Relaxed structures: P-31m Ta2N(0001) on P63/mmc Mg(0001)

1 cell of Ta2N(0001) on 3 of Mg(0001), with [2-1-10] along [1-100]; the film is strained by +3.1% and +3.1% in the plane and −3.1% along its normal. The learned potential PET-MAD placed the film on the substrate, for up to three pairs of terminations. DFT then relaxed up to 6 Å on each side of the interface, with the rest of the substrate held and the rest of the film rigid, and the same atoms of each slab alone.

The interface (15 Mg, 9 N and 18 Ta atoms), relaxed in r2SCAN+rVV10:
42
Lattice="0 5.4417 0 -4.7126 -2.7208 0 0 0 40.32" pbc="T T F"
Mg -3.142 -1.814 7.411
Mg -1.571 0.907 7.411
Mg 0 3.628 7.411
Mg -4.711 -0.908 10.027
Mg -3.14 1.813 10.027
Mg -1.57 4.534 10.027
Mg -3.142 -1.814 12.624
Mg -1.571 0.907 12.624
Mg 0 3.628 12.624
Mg -3.145 1.812 15.198
Mg -0.001 1.808 15.197
Mg -1.577 4.529 15.198
Mg -4.705 0.893 17.76
Mg -1.565 0.889 17.762
Mg -3.135 3.612 17.807
Ta -3.149 1.733 20.213
Ta -0.075 1.846 20.199
Ta -1.516 4.556 20.214
N -3.154 3.618 21.363
Ta -3.154 -0.02 22.546
Ta -1.589 2.714 22.548
Ta -0.004 5.437 22.545
N -1.583 0.896 23.752
N -0.012 3.618 23.752
Ta -3.15 1.805 24.967
Ta -0.006 1.8 24.967
Ta -1.583 4.52 24.967
N -3.154 3.616 26.151
Ta -3.153 -0.003 27.33
Ta -0.019 -0.011 27.33
Ta -1.58 2.709 27.331
N -1.585 0.899 28.534
N -0.013 3.619 28.534
Ta -3.155 1.802 29.735
Ta -0.013 1.801 29.733
Ta -1.58 4.525 29.736
N -3.15 3.622 30.915
Ta -0.061 -0.034 32.077
Ta -3.155 0.057 32.076
Ta -1.529 2.683 32.081
N -1.581 0.896 32.94
N -0.013 3.622 32.941

The strained slab of P-31m Ta2N(0001) alone (9 N and 18 Ta atoms), relaxed in r2SCAN+rVV10:
27
Lattice="0 5.4417 0 -4.7126 -2.7208 0 0 0 25.92" pbc="T T F"
Ta -3.144 1.694 6.582
Ta -0.056 1.811 6.564
Ta -1.499 4.57 6.582
N -3.149 3.604 7.67
Ta -3.152 -0.028 8.876
Ta -1.586 2.701 8.866
Ta -0.004 5.421 8.874
N -1.577 0.888 10.085
N -0.011 3.602 10.086
Ta -3.148 1.798 11.305
Ta -0.008 1.792 11.312
Ta -1.585 4.508 11.305
N -3.151 3.606 12.495
Ta -3.151 -0.014 13.674
Ta -1.577 2.698 13.675
Ta -0.017 5.42 13.674
N -1.583 0.888 14.878
N -0.01 3.608 14.878
Ta -3.153 1.791 16.079
Ta -0.01 1.79 16.078
Ta -1.578 4.514 16.08
N -3.147 3.611 17.259
Ta -3.153 0.046 18.42
Ta -1.527 2.672 18.425
Ta -0.059 5.396 18.422
N -1.579 0.885 19.284
N -0.011 3.611 19.285

The interface (15 Mg, 9 N and 18 Ta atoms), relaxed in r2SCAN+rVV10:
42
Lattice="0 5.4417 0 -4.7126 -2.7208 0 0 0 40.32" pbc="T T F"
Mg -3.142 -1.814 7.407
Mg -1.571 0.907 7.407
Mg 0 3.628 7.407
Mg -4.711 -0.908 10.024
Mg -3.14 1.813 10.024
Mg -1.57 4.534 10.024
Mg -3.142 -1.814 12.621
Mg -1.571 0.907 12.621
Mg 0 3.628 12.621
Mg -4.712 -0.909 15.18
Mg -1.576 -0.909 15.182
Mg -3.152 1.812 15.179
Mg -1.558 0.898 17.749
Mg -0.007 3.628 17.749
Mg -3.146 3.603 17.751
N -0.009 5.435 19.062
Ta -3.196 1.835 20.204
Ta -0.016 1.762 20.191
Ta -1.518 4.561 20.203
N -1.572 2.715 21.389
Ta -3.148 -1.812 22.524
Ta -4.708 0.907 22.529
Ta -1.568 0.898 22.528
N -4.711 2.718 23.738
N -3.143 -0.006 23.752
Ta -4.708 -0.915 24.964
Ta -3.147 1.805 24.967
Ta -1.571 4.533 24.965
N -1.57 2.715 26.145
Ta -3.148 -1.817 27.324
Ta -4.708 0.907 27.324
Ta -1.571 0.898 27.325
N -3.141 -0.006 28.527
N -0.001 5.439 28.526
Ta -4.7 -0.917 29.741
Ta -1.568 -0.903 29.742
Ta -3.152 1.798 29.743
N -1.574 2.714 30.894
Ta -3.183 -1.756 32.026
Ta -1.612 0.843 32.03
Ta -4.645 0.894 32.028
N -3.143 -0.007 32.958

The strained slab of P-31m Ta2N(0001) alone (9 N and 18 Ta atoms), relaxed in r2SCAN+rVV10:
27
Lattice="0 5.4417 0 -4.7126 -2.7208 0 0 0 26.88" pbc="T T F"
N -0.006 5.431 6.574
Ta -0.003 1.732 7.501
Ta -3.204 1.839 7.508
Ta -1.516 4.562 7.505
N -1.574 2.711 8.7
Ta -1.565 0.893 9.81
Ta -3.15 3.612 9.813
Ta -0.001 3.626 9.808
N -3.144 -0.008 11.048
N -0.004 5.431 11.034
Ta -4.712 -0.92 12.26
Ta -3.15 1.8 12.264
Ta -1.574 4.528 12.262
N -1.574 2.709 13.442
Ta -4.712 0.902 14.62
Ta -1.575 0.892 14.622
Ta -3.152 3.62 14.621
N -3.145 -0.011 15.823
N -0.004 5.434 15.823
Ta -4.704 -0.922 17.038
Ta -3.156 1.793 17.04
Ta -1.572 4.533 17.039
N -1.578 2.709 18.191
Ta -3.186 -1.761 19.322
Ta -1.615 0.838 19.326
Ta -4.649 0.889 19.324
N -3.147 -0.012 20.254

The interface (15 Mg, 9 N and 18 Ta atoms), relaxed in r2SCAN+rVV10:
42
Lattice="0 5.4417 0 -4.7126 -2.7208 0 0 0 38.4" pbc="T T F"
Mg -3.142 -1.814 6.917
Mg -1.571 0.907 6.917
Mg 0 3.628 6.917
Mg -4.711 -0.908 9.533
Mg -3.14 1.813 9.533
Mg -1.57 4.534 9.533
Mg -3.142 -1.814 12.13
Mg -1.571 0.907 12.13
Mg 0 3.628 12.13
Mg -1.575 -0.907 14.679
Mg -3.143 1.817 14.679
Mg -0.01 1.819 14.674
Mg -3.169 -1.799 17.237
Mg -4.692 0.93 17.236
Mg -1.581 0.877 17.236
N -3.154 0.004 18.536
N -0.011 0.007 18.536
Ta -4.694 -0.918 19.701
Ta -1.58 -0.869 19.702
Ta -3.18 1.802 19.702
N -1.581 2.726 20.884
Ta -3.16 -1.805 22.044
Ta -1.583 0.902 22.041
Ta -0.003 3.638 22.041
N -3.154 0.007 23.268
N -0.013 0.005 23.268
Ta -1.582 -0.898 24.501
Ta -3.158 1.817 24.502
Ta -0.007 1.817 24.499
N -1.581 2.726 25.681
Ta -3.159 -1.806 26.86
Ta -1.583 0.909 26.861
Ta -0.007 3.639 26.859
N -3.153 0.007 28.063
N -0.012 0.008 28.063
Ta -1.581 -0.892 29.278
Ta -3.162 1.816 29.282
Ta -0.001 1.817 29.277
N -1.584 2.726 30.452
Ta -3.224 -1.77 31.542
Ta -1.587 0.832 31.547
Ta -4.669 0.947 31.546

The strained slab of P-31m Ta2N(0001) alone (9 N and 18 Ta atoms), relaxed in r2SCAN+rVV10:
27
Lattice="0 5.4417 0 -4.7126 -2.7208 0 0 0 25.92" pbc="T T F"
N -3.137 -0.007 6.527
N -4.706 2.718 6.527
Ta -4.649 -0.945 7.406
Ta -1.564 -0.842 7.406
Ta -3.196 1.774 7.406
N -1.567 2.717 8.634
Ta -4.707 0.905 9.789
Ta -1.567 0.9 9.789
Ta -3.138 3.624 9.791
N -3.14 -0.001 11.017
N -4.711 2.718 11.017
Ta -4.709 -0.91 12.241
Ta -1.572 -0.904 12.242
Ta -3.148 1.81 12.244
N -1.571 2.719 13.422
Ta -3.149 -1.812 14.601
Ta -4.71 0.911 14.601
Ta -1.573 0.902 14.602
N -3.143 0.001 15.805
N -0.002 0.002 15.804
Ta -4.703 -0.91 17.018
Ta -1.571 -0.899 17.02
Ta -3.151 1.809 17.023
N -1.574 2.72 18.194
Ta -3.214 -1.776 19.283
Ta -1.577 0.826 19.288
Ta -4.659 0.941 19.287
